Relaxed structures from a DFT study of Zr on Si's site in Si3N4 (P63/m)

They can include metastable forms and reference structures, such as a clean host or a free molecule. Learned potentials proposed many of the starting structures, and made any amorphous part.

A periodic cell (N96Si71Zr), relaxed in HSE06:
168
Lattice="0 -13.173 0 11.4082 -6.5865 0 -3.8027 6.5865 11.6245" pbc="T T T"
N 8.651 -15.38 0.719
Si 5.486 -14.731 0.723
Si 10.037 -14.342 0.714
Zr 2.527 -14.206 0.726
N 5.091 -13.006 0.724
N 1.399 -11.23 0.728
N 8.986 -11.207 0.717
Si -0.196 -10.516 0.726
Si 7.398 -10.512 0.722
N 0.012 -8.797 0.723
N 7.614 -8.8 0.73
N 4.829 -8.719 0.734
Si 1.593 -8.104 0.729
Si 9.206 -8.126 0.727
Si 6.254 -7.74 0.739
N 1.403 -6.383 0.728
N 9.042 -6.396 0.727
N 5.211 -4.746 0.735
Si 3.654 -4.017 0.73
N 4.008 -2.368 0.724
N 0.914 -2.238 0.727
N 10.409 -17.595 2.187
Si 7.852 -15.868 2.18
N 6.297 -15.112 2.195
N 9.988 -13.387 2.156
Si 5.158 -12.016 2.184
Si 9.814 -11.664 2.169
N 6.585 -11.026 2.165
N 3.822 -10.926 2.182
Si 4.029 -9.22 2.183
N 2.429 -8.551 2.182
N 10.017 -8.573 2.197
N 6.246 -6.813 2.204
Si 1.383 -5.439 2.185
Si 9.008 -5.448 2.183
Si 6.045 -5.099 2.195
N -0.003 -4.414 2.205
N 2.799 -4.437 2.181
N 7.627 -4.406 2.181
Si 0.186 -2.698 2.201
Si 2.218 -11.546 2.257
N 2.419 -13.217 2.453
N 8.647 -15.371 3.633
Si 5.403 -14.686 3.628
Si 10.022 -14.319 3.61
N 5.215 -12.963 3.635
N 8.975 -11.209 3.615
Si 7.39 -10.514 3.623
N -0.008 -8.76 3.625
N 7.606 -8.801 3.647
N 4.824 -8.744 3.642
Si 1.59 -8.106 3.638
Si 9.193 -8.117 3.646
N 1.412 -6.384 3.637
N 9.024 -6.39 3.641
N 5.187 -4.614 3.626
Si 3.597 -3.907 3.628
N 3.799 -2.181 3.633
N 1.375 -11.095 3.694
Si -0.228 -10.468 3.652
Si 6.241 -7.75 3.652
N 1.02 -2.176 3.65
Si 2.415 -1.129 3.742
N -1.421 -6.782 5.048
Si 5.179 -12.017 5.087
Si 2.203 -11.633 5.123
N 3.801 -10.974 5.091
N 6.58 -10.997 5.078
Si 4.013 -9.257 5.087
N 2.431 -8.548 5.089
N 6.203 -6.789 5.093
Si 1.383 -5.43 5.084
Si 8.986 -5.435 5.091
Si -1.594 -5.058 5.066
Si 6.012 -5.065 5.086
N 0 -4.391 5.091
N 2.787 -4.407 5.081
N 7.603 -4.397 5.08
Si 0.212 -2.676 5.102
Si 7.816 -2.684 5.076
N -1.374 -1.974 5.098
N 6.232 -1.972 5.079
N -1.026 2.181 5.099
N 2.371 -0.188 5.179
N 8.623 -15.357 6.52
N 5.214 -12.97 6.536
N 8.975 -11.182 6.508
Si 7.388 -10.49 6.526
N -0.005 -8.774 6.526
N 4.823 -8.761 6.536
N 7.603 -8.776 6.544
Si 1.59 -8.103 6.537
Si 9.198 -8.105 6.546
Si -1.391 -7.739 6.481
Si 6.223 -7.737 6.542
N 1.409 -6.378 6.535
N 9.019 -6.38 6.544
N 5.175 -4.611 6.535
Si 3.589 -3.909 6.538
N 3.799 -2.193 6.545
Si 5.393 -1.522 6.532
N 1.37 -11.184 6.573
Si -0.217 -10.49 6.552
N 1.02 -2.183 6.56
Si 2.416 -1.155 6.593
N -1.435 -6.775 7.897
Si 5.183 -12.021 7.988
N 3.803 -10.98 7.993
N 6.578 -10.992 7.978
Si 4.016 -9.265 7.985
N 2.431 -8.553 7.989
N 6.189 -6.784 7.987
Si 1.377 -5.431 7.986
Si 6.013 -5.061 7.986
Si -1.602 -5.048 7.958
N -0.003 -4.391 7.996
N 2.781 -4.414 7.989
N 7.606 -4.392 7.981
Si 0.208 -2.675 8.005
Si 7.817 -2.677 7.977
N -1.371 -1.963 7.996
N 6.229 -1.978 7.981
N 2.399 -0.2 8.029
Si -2.42 1.157 7.996
Si 2.21 1.525 8.014
N -1.019 2.183 8.006
Si -1.388 -7.716 9.334
Si 7.377 -10.467 9.424
N -0.003 -8.766 9.441
N 4.845 -8.781 9.428
N 7.597 -8.759 9.445
Si 1.602 -8.099 9.442
Si 6.221 -7.73 9.436
N 1.412 -6.376 9.438
N 5.174 -4.627 9.44
N -2.429 -4.509 9.386
Si 3.588 -3.931 9.445
N 3.803 -2.216 9.44
Si -2.213 -1.52 9.444
Si 5.389 -1.531 9.433
N -2.391 0.203 9.443
N 5.221 0.196 9.437
N -2.783 4.411 9.428
N 1.022 -2.162 9.451
Si 2.437 -1.166 9.458
N 1.384 1.978 9.471
Si -0.206 2.681 9.459
N -1.384 -6.631 10.624
Si -1.585 -4.96 10.823
Si 5.205 -12.035 10.895
N 3.825 -10.992 10.894
N 6.606 -11.008 10.89
Si 4.05 -9.28 10.882
N 2.495 -8.524 10.875
N 6.186 -6.801 10.894
Si 1.356 -5.43 10.889
Si 6.012 -5.078 10.889
N 2.783 -4.441 10.904
N 7.602 -4.413 10.868
N 0.018 -4.34 10.903
Si 7.791 -2.697 10.878
Si 0.226 -2.634 10.908
N -1.374 -1.964 10.901
N 6.213 -1.987 10.882
N 2.443 -0.226 10.901
Si -2.42 1.148 10.895
Si 2.243 1.489 10.9
N -1.005 2.149 10.905

A periodic cell (N96Si71Zr, charge -2), relaxed in HSE06:
168
Lattice="0 -13.173 0 11.4082 -6.5865 0 -3.8027 6.5865 11.6245" pbc="T T T"
Si 2.422 -1.219 0.549
N 8.633 -15.402 0.721
Si 5.422 -14.674 0.712
Si 10.007 -14.358 0.729
N 5.258 -12.947 0.717
N 8.971 -11.229 0.731
N 1.399 -11.142 0.734
Si -0.205 -10.508 0.729
Si 7.403 -10.494 0.731
N -0.007 -8.79 0.731
N 4.819 -8.701 0.747
Si 1.593 -8.142 0.75
Si 9.208 -8.106 0.722
Si 6.248 -7.73 0.738
N 9.001 -6.375 0.743
N 5.16 -4.644 0.717
Si 3.59 -3.879 0.725
N 3.873 -2.195 0.732
N 7.605 -8.782 0.754
N 1.482 -6.424 0.762
N 1.092 -2.085 1.109
N 10.392 -17.596 2.183
Si 7.812 -15.859 2.159
N 6.248 -15.129 2.169
N 2.483 -13.351 2.153
N 9.999 -13.39 2.172
Si 5.183 -12.012 2.17
Si 2.238 -11.671 2.169
Si 9.819 -11.661 2.18
N 3.822 -10.954 2.171
N 6.587 -10.984 2.185
Si 4.02 -9.249 2.186
N 2.427 -8.576 2.203
N 9.99 -8.577 2.222
N 6.209 -6.785 2.195
Si 1.39 -5.432 2.186
Si 8.978 -5.433 2.186
Si 6 -5.067 2.179
N 0 -4.399 2.225
N 2.796 -4.421 2.18
N 7.592 -4.396 2.181
Si 0.182 -2.665 2.332
N 8.631 -15.352 3.587
Si 5.376 -14.689 3.604
Si 10.031 -14.328 3.636
N 5.228 -12.96 3.623
N 1.384 -11.199 3.626
N 8.977 -11.212 3.638
Si -0.201 -10.506 3.631
Si 7.396 -10.5 3.637
N 0 -8.787 3.633
N 4.815 -8.743 3.64
Si 1.589 -8.11 3.644
Si 6.222 -7.735 3.644
N 1.413 -6.383 3.643
N 9.004 -6.379 3.644
N 5.169 -4.615 3.633
Si 3.583 -3.899 3.629
N 3.79 -2.191 3.617
Si 2.408 -1.132 3.579
N 7.589 -8.782 3.665
Si 9.177 -8.106 3.656
N 1.005 -2.156 3.756
Si 7.803 -2.664 5.015
N 6.208 -1.977 5.049
Si 5.184 -12.016 5.073
Si 2.214 -11.655 5.076
N 3.805 -10.972 5.075
N 6.589 -10.998 5.09
Si 4.009 -9.258 5.083
N 2.426 -8.556 5.095
N -1.396 -6.793 5.084
N 6.194 -6.785 5.096
Si 1.378 -5.429 5.093
Si 8.982 -5.426 5.09
Si -1.591 -5.076 5.095
Si 6.008 -5.059 5.085
N -0.003 -4.387 5.119
N 2.782 -4.412 5.083
N 7.599 -4.386 5.063
N -1.396 -1.977 5.111
N 2.402 -0.198 5.075
N -1.014 2.168 5.083
Si 0.198 -2.667 5.158
N 8.613 -15.329 6.414
N 5.206 -12.966 6.521
N 1.376 -11.199 6.532
N 8.984 -11.206 6.546
Si -0.211 -10.49 6.537
Si 7.403 -10.506 6.543
N -0.003 -8.78 6.535
N 4.827 -8.768 6.529
Si 1.584 -8.102 6.547
Si 6.223 -7.742 6.543
N 1.427 -6.376 6.542
N 9.011 -6.38 6.54
N 5.171 -4.62 6.539
Si 3.585 -3.909 6.536
N 3.784 -2.195 6.508
Si 5.371 -1.521 6.507
Si 2.418 -1.143 6.524
N 7.598 -8.785 6.555
Si 9.187 -8.107 6.555
Si -1.387 -7.722 6.583
N 1.01 -2.151 6.584
Si 7.786 -2.661 7.838
N 6.186 -1.99 7.943
Si 5.177 -12.021 7.979
N 3.793 -10.982 7.972
N 6.587 -11.008 7.99
Si 4.012 -9.274 7.974
N 2.451 -8.541 7.982
N -1.314 -6.767 8.009
N 6.188 -6.801 7.999
Si 1.378 -5.426 7.997
Si -1.565 -5.087 8.003
Si 6.015 -5.069 7.995
N 0.017 -4.368 8.013
N 2.782 -4.4 7.988
N 7.604 -4.396 7.955
Si 0.214 -2.661 8.023
N -1.382 -1.991 7.993
N 2.41 -0.198 7.982
Si -2.412 1.158 7.995
Si 2.201 1.518 7.987
N -1.004 2.166 7.987
N -2.712 4.507 9.059
Si 7.4 -10.508 9.443
N 0.072 -8.782 9.428
N 4.83 -8.816 9.42
Si 1.622 -8.088 9.442
Si 6.202 -7.772 9.44
N 1.456 -6.361 9.449
N -2.406 -4.558 9.437
N 5.168 -4.64 9.444
Si 3.598 -3.907 9.441
N 3.802 -2.196 9.418
Si -2.212 -1.554 9.443
Si 5.404 -1.52 9.443
Si 2.445 -1.142 9.438
N -2.323 0.164 9.419
N 5.199 0.212 9.423
N 1.36 1.943 9.449
Si -0.21 2.707 9.443
N 7.596 -8.789 9.451
N 1.015 -2.113 9.455
Si -1.378 -7.805 9.615
Si 5.186 -12.038 10.895
N 3.803 -10.991 10.891
N 6.595 -11.018 10.898
Si 4.024 -9.28 10.883
N 2.473 -8.534 10.889
N 6.073 -6.876 10.896
N -1.273 -6.608 10.895
Si 1.385 -5.407 10.896
Si 5.982 -5.147 10.9
Si -1.542 -4.951 10.898
N 7.583 -4.69 10.904
N 2.795 -4.388 10.898
N 0.055 -4.304 10.903
Si 0.237 -2.61 10.912
N -1.38 -1.98 10.908
N 6.181 -1.901 10.895
N 2.424 -0.206 10.901
Si -2.403 1.047 10.903
Si 2.211 1.513 10.896
N -1.096 2.235 10.896
Zr -3.251 3.876 10.895

A periodic cell (N96Si71Zr), relaxed in HSE06:
168
Lattice="0 -13.173 0 11.4082 -6.5865 0 -3.8027 6.5865 11.6245" pbc="T T T"
N 8.633 -15.402 0.722
Si 5.438 -14.686 0.715
Si 10.018 -14.371 0.723
N 5.219 -12.966 0.722
N 1.377 -11.225 0.733
N 8.966 -11.228 0.718
Si -0.213 -10.526 0.728
Si 7.391 -10.504 0.728
N 0.001 -8.809 0.729
N 4.81 -8.758 0.729
Si 1.595 -8.148 0.741
Si 9.166 -8.096 0.745
Si 6.215 -7.746 0.734
N 1.472 -6.423 0.748
N 8.992 -6.375 0.742
N 5.153 -4.631 0.719
Si 3.582 -3.889 0.734
N 3.857 -2.186 0.72
Si 2.519 -14.281 0.801
N 7.586 -8.791 0.755
N 1.173 -2.118 1
N 10.387 -17.597 2.186
Si 7.816 -15.867 2.165
N 6.246 -15.139 2.173
N 10.012 -13.383 2.153
N 2.487 -13.324 2.237
Si 5.184 -12.017 2.179
Si 9.826 -11.654 2.164
Si 2.231 -11.622 2.199
N 3.82 -10.959 2.178
N 6.587 -11.001 2.18
Si 4.023 -9.253 2.187
N 2.425 -8.586 2.195
N 10.036 -8.558 2.195
N 6.187 -6.794 2.183
Si 1.394 -5.437 2.181
Si 8.975 -5.433 2.19
Si 5.997 -5.073 2.179
N 0.013 -4.381 2.182
N 2.792 -4.412 2.185
N 7.589 -4.402 2.184
Si 0.231 -2.656 2.289
N 8.633 -15.351 3.595
Si 5.394 -14.691 3.618
Si 10.033 -14.325 3.609
N 5.221 -12.967 3.627
N 1.377 -11.193 3.645
N 8.988 -11.2 3.617
Si -0.213 -10.5 3.635
Si 7.399 -10.5 3.627
N -0.001 -8.783 3.63
N 4.826 -8.752 3.636
N 7.606 -8.783 3.642
Si 1.591 -8.111 3.638
Si 9.197 -8.108 3.646
Si 6.23 -7.738 3.638
N 1.415 -6.383 3.634
N 9.009 -6.384 3.642
N 5.175 -4.615 3.634
Si 3.592 -3.908 3.637
N 3.803 -2.193 3.627
N 1.022 -2.145 3.726
Si 2.435 -1.137 3.665
Si 7.815 -2.67 5.031
Si 5.186 -12.019 5.077
Si 2.217 -11.644 5.097
N 3.809 -10.973 5.079
N 6.591 -11.001 5.079
Si 4.018 -9.259 5.081
N 2.431 -8.558 5.087
N -1.394 -6.779 5.05
N 6.201 -6.787 5.089
Si 1.385 -5.429 5.086
Si 8.986 -5.432 5.091
Si -1.586 -5.057 5.071
Si 6.016 -5.063 5.085
N 0.006 -4.383 5.097
N 2.788 -4.41 5.088
N 7.607 -4.387 5.078
Si 0.209 -2.665 5.142
N -1.381 -1.974 5.103
N 6.226 -1.976 5.064
N 2.411 -0.191 5.115
N -1.018 2.172 5.087
N 8.629 -15.32 6.444
N 5.21 -12.97 6.526
N 1.373 -11.197 6.545
N 8.983 -11.194 6.524
Si -0.211 -10.495 6.536
Si 7.393 -10.5 6.532
N 0.004 -8.779 6.532
N 4.829 -8.767 6.531
N 7.601 -8.784 6.543
Si 1.596 -8.104 6.536
Si 9.19 -8.111 6.548
Si -1.366 -7.725 6.501
Si 6.226 -7.74 6.538
N 1.419 -6.38 6.534
N 9.015 -6.383 6.544
N 5.184 -4.617 6.542
Si 3.596 -3.913 6.539
N 3.804 -2.196 6.532
Si 5.395 -1.522 6.521
N 1.023 -2.16 6.575
Si 2.429 -1.149 6.557
N -1.315 -6.739 7.929
Si 7.836 -2.656 7.881
Si 5.174 -12.02 7.977
N 3.788 -10.988 7.976
N 6.585 -11.01 7.982
Si 4.016 -9.28 7.972
N 2.446 -8.55 7.981
N 6.205 -6.799 7.997
Si 1.382 -5.43 7.985
Si 6.022 -5.069 7.995
Si -1.573 -5.037 7.971
N 0.016 -4.373 7.999
N 2.785 -4.415 7.986
N 7.618 -4.381 7.99
Si 0.217 -2.666 8.013
N -1.381 -2.001 7.99
N 6.233 -1.972 7.973
N 2.387 -0.205 8.008
Si -2.41 1.15 7.995
Si 2.196 1.516 8
N -1.012 2.175 7.988
N -2.63 4.469 9.17
Si 7.392 -10.525 9.44
N 0.056 -8.773 9.441
N 4.83 -8.816 9.42
N 7.605 -8.809 9.442
Si 1.637 -8.099 9.44
Si 6.214 -7.785 9.428
Si -1.283 -7.695 9.366
N 1.416 -6.379 9.441
N -2.426 -4.639 9.436
N 5.164 -4.643 9.442
Si 3.588 -3.918 9.438
N 3.783 -2.204 9.419
Si -2.209 -1.561 9.443
Si 5.363 -1.51 9.422
N -2.332 0.164 9.428
N 5.19 0.211 9.426
Si -0.22 2.697 9.439
N 1.007 -2.17 9.467
Si 2.413 -1.159 9.455
N 1.351 1.957 9.458
Si 5.173 -12.036 10.896
N 3.793 -10.994 10.893
N 6.589 -11.029 10.896
Si 4.031 -9.286 10.884
N 2.47 -8.541 10.89
N 6.102 -6.886 10.888
N -1.42 -6.827 10.896
Si 1.385 -5.432 10.894
Si 5.955 -5.173 10.893
Si -1.598 -5.088 10.897
N 7.56 -4.655 10.899
N -0.005 -4.409 10.9
N 2.781 -4.407 10.895
Si 0.205 -2.691 10.909
N -1.387 -2.009 10.904
N 6.126 -1.911 10.896
N 2.394 -0.213 10.906
Si -2.408 1.056 10.9
Si 2.202 1.509 10.901
N -1.111 2.261 10.899
Zr -3.432 3.881 10.897

A periodic cell (N96Si71Zr, charge -1, net moment 1 μB), relaxed in HSE06:
168
Lattice="0 -13.173 0 11.4082 -6.5865 0 -3.8027 6.5865 11.6245" pbc="T T T"
N 8.633 -15.403 0.72
Si 5.432 -14.678 0.712
Si 10.012 -14.364 0.722
N 5.235 -12.955 0.719
N 1.385 -11.195 0.735
N 8.967 -11.227 0.723
Si -0.211 -10.517 0.729
Si 7.4 -10.492 0.728
N -0.002 -8.8 0.73
N 4.817 -8.738 0.735
Si 1.596 -8.145 0.745
Si 9.202 -8.101 0.721
Si 6.234 -7.738 0.735
N 8.995 -6.373 0.743
N 5.152 -4.628 0.718
Si 3.579 -3.876 0.73
N 3.86 -2.18 0.719
Si 2.48 -14.307 0.752
N 7.601 -8.782 0.753
N 1.489 -6.425 0.758
N 1.16 -2.102 1.082
N 10.387 -17.594 2.185
Si 7.812 -15.863 2.159
N 6.244 -15.133 2.169
N 10.008 -13.383 2.156
N 2.498 -13.321 2.216
Si 5.186 -12.01 2.174
Si 9.825 -11.652 2.167
Si 2.236 -11.628 2.192
N 3.824 -10.951 2.177
N 6.588 -10.989 2.181
Si 4.024 -9.246 2.187
N 2.425 -8.585 2.2
N 10.017 -8.562 2.208
N 6.192 -6.788 2.187
Si 1.394 -5.432 2.183
Si 8.974 -5.432 2.187
Si 5.995 -5.067 2.177
N 0.009 -4.385 2.205
N 2.796 -4.414 2.184
N 7.587 -4.397 2.181
Si 0.21 -2.654 2.315
N 8.631 -15.347 3.586
Si 5.385 -14.686 3.611
Si 10.031 -14.322 3.614
N 5.225 -12.96 3.624
N 1.379 -11.19 3.64
N 8.984 -11.202 3.623
Si -0.21 -10.498 3.633
Si 7.398 -10.495 3.63
N -0.001 -8.781 3.631
N 4.821 -8.742 3.639
Si 1.59 -8.107 3.641
Si 9.188 -8.104 3.648
Si 6.227 -7.732 3.64
N 1.416 -6.38 3.639
N 9.005 -6.378 3.644
N 5.172 -4.611 3.634
Si 3.588 -3.902 3.634
N 3.795 -2.188 3.622
Si 2.422 -1.132 3.641
N 7.598 -8.779 3.652
N 1.012 -2.142 3.751
Si 7.807 -2.663 5.017
Si 5.185 -12.014 5.075
Si 2.216 -11.643 5.092
N 3.808 -10.968 5.076
N 6.59 -10.996 5.082
Si 4.014 -9.254 5.082
N 2.428 -8.554 5.091
N -1.394 -6.78 5.058
N 6.197 -6.782 5.092
Si 1.382 -5.425 5.089
Si 8.983 -5.426 5.091
Si -1.588 -5.06 5.077
Si 6.013 -5.057 5.085
N 0.002 -4.38 5.11
N 2.786 -4.407 5.087
N 7.603 -4.382 5.069
N -1.391 -1.973 5.108
N 6.215 -1.973 5.055
N 2.408 -0.188 5.104
N -1.017 2.174 5.086
Si 0.201 -2.661 5.155
N 8.62 -15.316 6.419
N 5.207 -12.965 6.522
N 1.374 -11.193 6.542
N 8.982 -11.194 6.529
Si -0.212 -10.49 6.537
Si 7.395 -10.498 6.536
N 0 -8.776 6.533
N 4.827 -8.763 6.53
N 7.598 -8.78 6.548
Si 1.59 -8.099 6.541
Si -1.377 -7.721 6.523
Si 6.224 -7.737 6.541
N 1.424 -6.374 6.538
N 9.014 -6.379 6.543
N 5.179 -4.615 6.541
Si 3.593 -3.907 6.539
N 3.794 -2.192 6.522
Si 5.385 -1.518 6.517
Si 2.425 -1.142 6.548
Si 9.188 -8.106 6.552
N 1.017 -2.15 6.584
N -1.301 -6.735 7.947
Si 7.815 -2.653 7.855
Si 5.173 -12.02 7.979
N 3.788 -10.984 7.973
N 6.584 -11.006 7.983
Si 4.013 -9.277 7.972
N 2.447 -8.544 7.982
N 6.198 -6.796 7.998
Si 1.383 -5.424 7.99
Si 6.021 -5.064 7.997
Si -1.567 -5.043 7.978
N 0.02 -4.365 8.005
N 2.785 -4.404 7.988
N 7.614 -4.384 7.971
Si 0.218 -2.658 8.021
N -1.383 -2 7.991
N 6.214 -1.976 7.957
N 2.393 -0.198 8.002
Si -2.41 1.156 7.997
Si 2.195 1.52 7.998
N -1.006 2.173 7.987
N -2.643 4.487 9.087
Si 7.394 -10.517 9.441
N 0.059 -8.766 9.44
N 4.83 -8.816 9.417
N 7.601 -8.799 9.445
Si 1.631 -8.091 9.442
Si 6.208 -7.777 9.434
Si -1.321 -7.72 9.413
N 1.432 -6.368 9.445
N -2.419 -4.61 9.435
N 5.165 -4.64 9.442
Si 3.597 -3.906 9.44
N 3.798 -2.195 9.42
Si -2.209 -1.558 9.444
Si 5.398 -1.515 9.445
N -2.316 0.162 9.422
N 5.193 0.214 9.423
Si -0.222 2.711 9.442
N 1.014 -2.15 9.468
Si 2.431 -1.151 9.452
N 1.351 1.96 9.457
Si 5.178 -12.039 10.895
N 3.796 -10.992 10.891
N 6.591 -11.022 10.897
Si 4.029 -9.284 10.882
N 2.473 -8.536 10.889
N 6.08 -6.883 10.89
N -1.407 -6.769 10.895
Si 1.392 -5.418 10.895
Si 5.971 -5.156 10.895
Si -1.585 -5.051 10.897
N 7.571 -4.691 10.902
N 0.012 -4.38 10.902
N 2.787 -4.393 10.896
Si 0.216 -2.668 10.912
N -1.384 -2.002 10.907
N 6.175 -1.898 10.895
N 2.404 -0.206 10.906
Si -2.409 1.048 10.902
Si 2.204 1.515 10.9
N -1.113 2.26 10.898
Zr -3.281 3.861 10.896
